Relaxed point defects in Cu2GeS3 (Imm2)

Each is one defect in a periodic cell, named by the atoms that it adds and removes. Nearby atoms may have rearranged, and its site needn't be the most stable one. Unless it was free, the lattice is the bulk crystal's, which may come from another functional.

P in place of one S atom (Cu18Ge9PS26, charge -1), relaxed in r2SCAN:
54
Lattice="0 -11.1027 0 -5.6245 -5.5514 -7.9133 5.6245 -5.5514 -7.9133" pbc="T T T"
Cu 0.031 -18.504 -15.743
Ge -0.019 -11.033 -15.574
S 0.005 -12.982 -14.522
P -0.017 -20.257 -14.396
S 0.025 -16.584 -14.45
Cu 1.842 -12.936 -13.195
Ge -1.875 -16.659 -13.031
Ge 1.883 -16.647 -13.027
S -1.889 -11.052 -11.856
S 1.862 -11.021 -11.884
S -1.879 -18.509 -11.847
S 1.91 -18.499 -11.839
S -1.871 -14.777 -11.848
S 1.91 -14.764 -11.842
Cu -0.013 -18.498 -10.576
Cu -0.006 -14.801 -10.585
Cu 3.744 -14.838 -10.526
Ge -0.01 -11.1 -10.464
Cu -3.758 -7.413 -10.527
Cu 3.744 -7.44 -10.531
Ge 3.711 -11.187 -10.395
Ge -3.75 -11.149 -10.395
S 3.752 -16.675 -9.166
S -3.705 -16.649 -9.174
S 0.017 -16.63 -9.2
S -3.735 -12.985 -9.182
S 0.036 -12.94 -9.236
S -3.736 -9.26 -9.212
S 3.749 -9.284 -9.217
S 0.001 -9.235 -9.242
S 3.828 -13.006 -9.144
Cu 1.883 -12.962 -7.924
Cu -1.858 -12.948 -7.927
Cu -1.881 -9.257 -7.938
Cu 1.846 -9.26 -7.948
Ge -1.884 -5.565 -7.779
Ge 1.876 -5.57 -7.778
S -1.84 -14.787 -6.588
S 1.834 -14.798 -6.579
S 1.889 -11.076 -6.551
S -1.861 -7.412 -6.566
S 1.881 -7.419 -6.57
S -1.843 -11.075 -6.544
Cu -3.76 -14.77 -5.357
Cu 3.71 -14.8 -5.34
Cu -0.009 -7.424 -5.263
Cu 3.749 -7.398 -5.283
Cu -0.031 -3.744 -5.257
Ge 0.008 -11.133 -5.106
S 0.018 -12.989 -3.913
S 0.014 -9.256 -3.915
S 0.007 -5.561 -3.886
Cu 1.866 -9.275 -2.633
Cu -0.015 -3.711 -0.061

P in place of one S atom (Cu18Ge9PS26, charge +1), relaxed in r2SCAN:
54
Lattice="0 -11.1027 0 -5.6245 -5.5514 -7.9133 5.6245 -5.5514 -7.9133" pbc="T T T"
Cu 0.01 -18.559 -15.795
Ge -0.043 -11.074 -15.59
S 0.021 -12.995 -14.502
P 0.003 -20.256 -14.398
S -0.001 -16.608 -14.448
Cu 1.854 -20.304 -13.209
Cu -1.849 -12.956 -13.197
Cu 1.862 -12.953 -13.191
Ge 1.876 -16.652 -13.017
Ge -1.875 -16.648 -13.032
S -1.84 -18.497 -11.797
S 1.93 -18.498 -11.797
S -1.872 -14.773 -11.829
S 1.898 -14.769 -11.828
S -1.886 -11.079 -11.828
S 1.864 -11.06 -11.845
Cu -0.002 -14.797 -10.578
Cu 0.03 -18.484 -10.539
Cu -3.746 -14.816 -10.544
Cu 3.747 -14.827 -10.542
Cu -3.726 -7.406 -10.507
Ge 3.716 -11.151 -10.389
Ge -3.777 -11.132 -10.389
Ge -0.009 -11.089 -10.424
S 3.72 -16.664 -9.166
S -3.752 -16.634 -9.157
S -0.008 -16.61 -9.168
S -3.741 -12.984 -9.163
S 3.79 -12.995 -9.164
S 0.031 -12.95 -9.212
S -3.74 -9.256 -9.19
S 3.742 -9.268 -9.197
S -0.001 -9.225 -9.206
Cu -1.846 -12.969 -7.927
Cu 1.883 -12.977 -7.916
Cu -1.888 -9.263 -7.918
Cu 1.846 -9.264 -7.926
Ge -1.902 -5.581 -7.753
Ge 1.866 -5.597 -7.76
S -1.874 -14.78 -6.558
S 1.893 -14.793 -6.561
S -1.866 -11.085 -6.529
S 1.872 -11.081 -6.531
S -1.857 -7.421 -6.544
S 1.892 -7.431 -6.542
Cu -0.013 -14.813 -5.292
Cu 3.727 -14.756 -5.262
Cu 0.002 -7.429 -5.26
Ge -0.002 -11.123 -5.097
S 0.048 -12.992 -3.905
S 0.013 -9.25 -3.901
S -0.006 -5.551 -3.899
Cu -1.832 -1.888 -2.608
Cu -0.023 -3.718 -0.046

P in place of one S atom (Cu18Ge9PS26, atomic moments summing to 0.8 μB), loosely relaxed in r2SCAN:
54
Lattice="0 -11.1027 0 -5.6245 -5.5514 -7.9133 5.6245 -5.5514 -7.9133" pbc="T T T"
Cu 0.011 -18.528 -15.781
Ge -0.029 -11.068 -15.596
S 0.011 -16.596 -14.454
S 0.009 -12.992 -14.518
P -0.006 -20.255 -14.413
Cu 1.847 -12.945 -13.199
Ge -1.873 -16.648 -13.042
Ge 1.881 -16.647 -13.03
S 1.871 -11.048 -11.861
S -1.854 -18.498 -11.825
S 1.921 -18.5 -11.829
S -1.871 -14.777 -11.846
S 1.904 -14.768 -11.845
S -1.878 -11.079 -11.837
Cu 0.016 -18.49 -10.562
Cu -0.002 -14.805 -10.592
Cu 3.742 -14.831 -10.539
Cu -3.743 -7.409 -10.524
Ge 3.723 -11.156 -10.402
Ge -3.765 -11.136 -10.398
Ge -0.001 -11.094 -10.439
S 3.738 -16.668 -9.178
S -3.739 -16.638 -9.175
S 0.003 -16.618 -9.185
S -3.741 -12.978 -9.176
S 0.031 -12.95 -9.234
S 3.801 -12.99 -9.172
S -3.739 -9.259 -9.208
S 3.743 -9.276 -9.21
S -0.002 -9.228 -9.23
Cu -1.85 -12.955 -7.936
Cu 1.88 -12.966 -7.931
Cu -1.887 -9.259 -7.933
Cu 1.84 -9.264 -7.942
Ge -1.898 -5.58 -7.776
Ge 1.877 -5.593 -7.781
S -1.858 -14.784 -6.585
S 1.874 -14.797 -6.584
S -1.861 -7.417 -6.56
S 1.882 -7.426 -6.563
S -1.858 -11.079 -6.543
S 1.881 -11.079 -6.548
Cu -3.766 -14.764 -5.333
Cu 3.719 -14.776 -5.296
Cu -0.008 -7.431 -5.264
Cu 3.758 -7.405 -5.292
Cu -0.019 -3.718 -5.289
Ge 0.002 -11.121 -5.112
S 0.032 -12.982 -3.916
S 0.011 -9.256 -3.911
S 0.005 -5.553 -3.905
Cu 1.872 -9.265 -2.639
Cu -1.858 -1.891 -2.618
Cu -0.02 -3.718 -0.06

One interstitial H atom (Cu18Ge9HS27, charge +1), loosely relaxed in r2SCAN:
55
Lattice="0 -11.1027 0 -5.6245 -5.5514 -7.9133 5.6245 -5.5514 -7.9133" pbc="T T T"
S 0.222 -20.359 -14.622
S 0.02 -16.657 -14.453
S 0.043 -12.998 -14.445
H -0.993 -20.527 -13.973
Cu -1.86 -12.982 -13.187
Ge -1.873 -16.67 -13.041
Ge 1.895 -16.693 -13.036
S -1.797 -18.478 -11.761
S 1.916 -18.541 -11.833
S -1.845 -14.803 -11.843
S 1.894 -14.819 -11.843
S -1.88 -11.132 -11.781
S 1.909 -11.109 -11.81
Cu 0 -14.814 -10.571
Cu -3.732 -7.465 -10.548
Cu 0.074 -7.416 -10.489
Ge -3.767 -11.158 -10.357
Ge 0.024 -11.116 -10.375
Ge 3.773 -11.11 -10.404
S -3.702 -16.663 -9.203
S 0.046 -16.623 -9.177
S 3.776 -16.632 -9.214
S -3.694 -13.012 -9.182
S 0.027 -12.975 -9.203
S 3.777 -12.969 -9.223
S -3.733 -9.273 -9.184
S 0.02 -9.249 -9.181
S 3.775 -9.247 -9.2
Cu -1.848 -12.985 -7.88
Cu 1.89 -12.915 -7.938
Cu -1.881 -9.281 -7.915
Cu 1.88 -9.26 -7.927
Cu 5.615 -9.285 -7.909
Ge -5.587 -5.706 -7.863
Ge 1.899 -5.602 -7.755
Ge -1.83 -5.599 -7.738
S -1.818 -14.817 -6.556
S 1.902 -14.766 -6.633
S -1.843 -11.102 -6.542
S 1.899 -11.083 -6.547
S -1.833 -7.448 -6.548
S 1.909 -7.432 -6.542
Cu -3.724 -7.44 -5.26
Cu 0.009 -7.432 -5.252
Cu -3.683 -3.74 -5.253
Cu 0.054 -3.719 -5.289
Ge 0.013 -11.134 -5.114
Cu 3.142 -3.674 -4.837
S 0.037 -12.985 -3.917
S 0.033 -9.26 -3.922
S 0.033 -5.544 -3.911
Cu -1.874 -9.258 -2.681
Cu 1.887 -9.284 -2.658
Cu -1.859 -1.871 -2.63
Cu 0.012 -7.371 -0.052

One interstitial H atom (Cu18Ge9HS27, charge -1), loosely relaxed in r2SCAN:
55
Lattice="0 -11.1027 0 -5.6245 -5.5514 -7.9133 5.6245 -5.5514 -7.9133" pbc="T T T"
Ge 0.026 -11.1 -15.712
S 0.066 -20.303 -14.562
S 0.078 -12.983 -14.548
S -0.032 -16.631 -14.43
Ge -1.901 -16.705 -12.989
Ge 1.857 -16.669 -13.042
H -0.124 -11.27 -12.907
S -1.312 -11.149 -12.188
S 1.87 -14.785 -11.852
S -1.891 -18.564 -11.798
S 1.88 -18.52 -11.835
S -1.884 -14.815 -11.819
S 1.976 -11.072 -11.809
Cu -0.017 -14.799 -10.559
Cu 3.71 -14.784 -10.558
Ge -3.596 -11.052 -10.551
Cu -3.782 -7.431 -10.47
Cu -0.013 -7.428 -10.531
Cu 3.732 -7.406 -10.531
Ge 0.113 -11.12 -10.392
Ge 3.773 -11.1 -10.375
S -3.717 -16.599 -9.209
S 0.019 -16.63 -9.179
S 3.753 -16.619 -9.178
S 0.01 -12.96 -9.185
S 3.715 -12.951 -9.174
S -3.806 -12.888 -9.201
S -0.039 -9.26 -9.19
S 3.688 -9.228 -9.172
S -3.853 -9.247 -9.142
Cu -1.941 -12.932 -7.946
Cu 5.592 -12.879 -7.909
Cu -1.971 -9.259 -7.945
Cu 1.794 -9.281 -7.88
Cu 5.535 -9.319 -7.913
Cu 1.832 -12.968 -7.835
Ge -1.879 -5.549 -7.761
Ge 1.872 -5.57 -7.738
S -1.847 -14.766 -6.6
S -1.89 -11.069 -6.554
S -1.834 -7.408 -6.582
S 1.874 -14.816 -6.518
S 1.857 -11.09 -6.502
S 1.838 -7.417 -6.527
Cu 3.789 -14.735 -5.374
Cu 3.754 -7.616 -5.428
Cu -3.731 -14.806 -5.318
Cu -3.711 -7.408 -5.296
Cu -0.039 -3.724 -5.257
Cu -0.05 -7.391 -5.199
Ge -0.042 -11.123 -5.089
S 0.014 -12.976 -3.893
S -0.004 -9.24 -3.901
S -0.088 -5.521 -3.851
Cu 1.84 -9.178 -2.62

One interstitial H atom (Cu18Ge9HS27, atomic moments summing to 0.7 μB), loosely relaxed in r2SCAN:
55
Lattice="0 -11.1027 0 -5.6245 -5.5514 -7.9133 5.6245 -5.5514 -7.9133" pbc="T T T"
Cu -0.009 -14.817 -15.811
S 0.222 -20.407 -14.657
S 0.021 -16.649 -14.461
S 0.035 -12.97 -14.46
H -0.987 -20.566 -14.008
Ge -1.866 -16.651 -13.047
Ge 1.894 -16.68 -13.034
S 1.915 -18.543 -11.855
S -1.838 -14.785 -11.868
S 1.886 -14.803 -11.867
S -1.783 -18.473 -11.786
S -1.883 -11.14 -11.78
S 1.917 -11.111 -11.815
Cu -3.709 -14.837 -10.556
Cu -0.001 -14.811 -10.576
Cu 3.722 -14.812 -10.575
Cu -3.7 -7.468 -10.544
Cu 0.08 -7.442 -10.51
Cu 3.742 -7.44 -10.54
Ge 0.03 -11.116 -10.381
Ge 3.771 -11.116 -10.385
Ge -3.763 -11.151 -10.342
S -3.53 -16.676 -9.215
S 3.608 -16.651 -9.21
S 0.039 -16.638 -9.188
S -3.687 -13.006 -9.169
S 0.028 -12.973 -9.199
S 3.779 -12.974 -9.201
S -3.729 -9.271 -9.171
S 0.022 -9.258 -9.177
S 3.775 -9.253 -9.187
Cu -1.843 -12.991 -7.866
Cu 1.885 -12.922 -7.92
Cu -1.88 -9.268 -7.904
Cu 1.875 -9.247 -7.92
Ge -1.797 -5.582 -7.759
Ge 1.852 -5.587 -7.77
S 1.882 -14.765 -6.609
S -1.81 -14.817 -6.533
S -1.835 -11.094 -6.53
S 1.89 -11.072 -6.536
S -1.814 -7.427 -6.548
S 1.878 -7.416 -6.543
Cu -3.724 -7.418 -5.284
Cu 3.754 -7.407 -5.301
Cu -3.704 -3.757 -5.267
Cu 0.045 -3.721 -5.253
Cu 0.003 -7.437 -5.215
Ge 0.015 -11.123 -5.082
Cu 3.157 -3.681 -4.838
S 0.042 -12.967 -3.874
S 0.033 -9.268 -3.877
S 0.03 -5.547 -3.892
Ge 0.044 -0.193 -0.107
Cu 0.018 -7.394 -0.031
